Relaxed structures from a DFT study of cleavage through a sheet of interstitial H in the (111) plane of C (Fd-3m); 18.24 H per nm² or 1 per primitive cell of the plane, neutral cell, cut between atomic planes 1.54 Å apart

They can include metastable forms, forms that only their symmetry keeps from distorting, and reference structures, such as a clean host or a free molecule. Many lattices were held, and may come from another functional. Learned potentials proposed many of the starting structures, and made any amorphous part.

A slab (10 C atoms), relaxed in r2SCAN with the first 2 atoms held:
10
Lattice="2.5162 0 0 1.2581 2.1791 0 0 0 21.2" pbc="T T F"
C 2.516 1.453 10.359
C 0 0 10.873
C 0 0 6.361
C 1.258 0.726 6.627
C 1.258 0.726 8.318
C 2.516 1.453 8.8
C 0 0 12.432
C 1.258 0.726 12.914
C 1.258 0.726 14.605
C 2.516 1.453 14.871

A slab (10 C atoms, net moment 2 μB), relaxed in r2SCAN with the first 2 atoms held:
10
Lattice="2.5162 0 0 1.2581 2.1791 0 0 0 21.2" pbc="T T F"
C 2.516 1.453 10.359
C 0 0 10.873
C 0 0 6.32
C 1.258 0.726 6.678
C 1.258 0.726 8.314
C 2.516 1.453 8.809
C 0 0 12.422
C 1.258 0.726 12.918
C 1.258 0.726 14.553
C 2.516 1.453 14.912

A slab (10 C and 1 H atoms, net moment 1 μB), relaxed in r2SCAN with the first 2 atoms held:
11
Lattice="2.5162 0 0 1.2581 2.1791 0 0 0 22.4" pbc="T T F"
C 2.568 1.407 10.426
C 1.31 2.133 10.922
C 1.31 2.133 6.38
C 1.31 0.68 6.739
C 1.31 0.68 8.376
C 2.568 1.407 8.87
C 1.31 2.133 12.469
C 1.31 0.68 12.981
C 1.31 0.68 14.528
C 2.568 1.407 15.015
H 2.568 1.407 16.118

A slab (10 C and 1 H atoms, net moment 1 μB), relaxed in r2SCAN with the first 2 atoms held:
11
Lattice="2.5162 0 0 1.2581 2.1791 0 0 0 22.5" pbc="T T F"
C 2.457 1.522 11.677
C 2.457 0.069 12.184
H 2.457 0.069 6.483
C 2.457 0.069 7.586
C 1.199 0.796 8.073
C 1.199 0.796 9.621
C 2.457 1.522 10.133
C 2.457 0.069 13.737
C 1.199 0.796 14.231
C 1.199 0.796 15.869
C 2.457 1.522 16.227

A periodic cell of the crystal with a sheet of the guest (C10H), relaxed in r2SCAN with its height free:
{"group": "R-3m", "cell": {"a": 2.516, "c": 34.1}, "sites": [["C", "6c", 0, 0, 0.0402], ["C", "6c", 0, 0, 0.1742], ["C", "6c", 0, 0, 0.2196], ["C", "6c", 0, 0, 0.3858], ["C", "6c", 0, 0, 0.4323], ["H", "3a", 0, 0, 0]]}

A periodic cell of the crystal with a sheet of the guest (10 C and 1 H atoms), relaxed in r2SCAN with its height free:
11
Lattice="2.5162 0 0 1.2581 2.1791 0 -1.2581 -0.7264 11.9905" pbc="T T T"
C 0.052 -0.046 1.768
C 1.31 0.68 2.05
C 1.31 0.68 3.742
C 2.568 1.407 4.22
C 2.568 1.407 5.783
C 0.052 -0.046 6.291
C 0.052 -0.046 7.837
C 1.31 0.68 8.348
C 1.31 0.68 9.897
C 2.568 1.407 10.381
H 0.052 1.407 11.491

A periodic cell of the crystal with a sheet of the guest (C10H, net moment 0.7 μB), relaxed in r2SCAN with its height free:
{"group": "R-3m", "cell": {"a": 2.516, "c": 34.148}, "sites": [["C", "6c", 0, 0, 0.0401], ["C", "6c", 0, 0, 0.1741], ["C", "6c", 0, 0, 0.2195], ["C", "6c", 0, 0, 0.3861], ["C", "6c", 0, 0, 0.4324], ["H", "3a", 0, 0, 0]]}

A periodic cell of the crystal with a sheet of the guest (10 C and 1 H atoms, net moment 1 μB), relaxed in r2SCAN with its height free:
11
Lattice="2.5162 0 0 1.2581 2.1791 0 -1.2581 -0.7264 12.5552" pbc="T T T"
C 0.06 -0.054 2.046
C 1.318 0.673 2.406
C 1.318 0.673 4.044
C 2.576 1.399 4.537
C 2.576 1.399 6.089
C 0.06 -0.054 6.6
C 0.06 -0.054 8.143
C 1.318 0.673 8.655
C 1.318 0.673 10.202
C 2.576 1.399 10.689
H 0.06 1.399 11.792
